Relaxed structures: PdAg2F6

In PdAg2F6, every F atom was replaced by Br or I. Each began in the structure of PdAg2F6, and the atoms and the lattice relaxed within its symmetry.

PdAg2F6 (P-31m), relaxed in vdW-DF3-opt1 (Quantum ESPRESSO):
{"group": "P-31m", "cell": {"a": 5.477, "c": 4.858}, "sites": [["Ag", "2d", "1/3", "2/3", 0.5], ["F", "6k", 0, 0.2965, 0.7673], ["Pd", "1a", 0, 0, 0]]}

PdAg2F6 (P-31m), relaxed in WC (SIESTA):
{"group": "P-31m", "cell": {"a": 5.5, "c": 4.824}, "sites": [["Ag", "2d", "1/3", "2/3", 0.5], ["F", "6k", 0, 0.2945, 0.7671], ["Pd", "1a", 0, 0, 0]]}

PdAg2Br6 (P-31m), relaxed in PBEsol (our DFT code):
{"group": "P-31m", "cell": {"a": 6.516, "c": 6.031}, "sites": [["Ag", "2d", "1/3", "2/3", 0.5], ["Br", "6k", 0, 0.3204, 0.7653], ["Pd", "1a", 0, 0, 0]]}

PdAg2Br6 (P-31m), relaxed in vdW-DF3-opt1 (Quantum ESPRESSO):
{"group": "P-31m", "cell": {"a": 6.551, "c": 6.062}, "sites": [["Ag", "2d", "1/3", "2/3", 0.5], ["Br", "6k", 0, 0.3214, 0.7662], ["Pd", "1a", 0, 0, 0]]}

PdAg2Br6 (P-31m), relaxed in WC (SIESTA):
{"group": "P-31m", "cell": {"a": 6.529, "c": 6.084}, "sites": [["Ag", "2d", "1/3", "2/3", 0.5], ["Br", "6k", 0, 0.3233, 0.768], ["Pd", "1a", 0, 0, 0]]}

PdAg2I6 (P-31m), unstable to distortion according to a learned potential, relaxed in PBEsol (our DFT code):
{"group": "P-31m", "cell": {"a": 6.948, "c": 6.504}, "sites": [["Ag", "2d", "1/3", "2/3", 0.5], ["I", "6k", 0, 0.3246, 0.7633], ["Pd", "1a", 0, 0, 0]]}

PdAg2I6 (P-31m), unstable to distortion according to a learned potential, relaxed in vdW-DF3-opt1 (Quantum ESPRESSO):
{"group": "P-31m", "cell": {"a": 6.99, "c": 6.548}, "sites": [["Ag", "2d", "1/3", "2/3", 0.5], ["I", "6k", 0, 0.3248, 0.7636], ["Pd", "1a", 0, 0, 0]]}

PdAg2I6 (P-31m), unstable to distortion according to a learned potential, relaxed in WC (SIESTA):
{"group": "P-31m", "cell": {"a": 6.994, "c": 6.545}, "sites": [["Ag", "2d", "1/3", "2/3", 0.5], ["I", "6k", 0, 0.3269, 0.7642], ["Pd", "1a", 0, 0, 0]]}
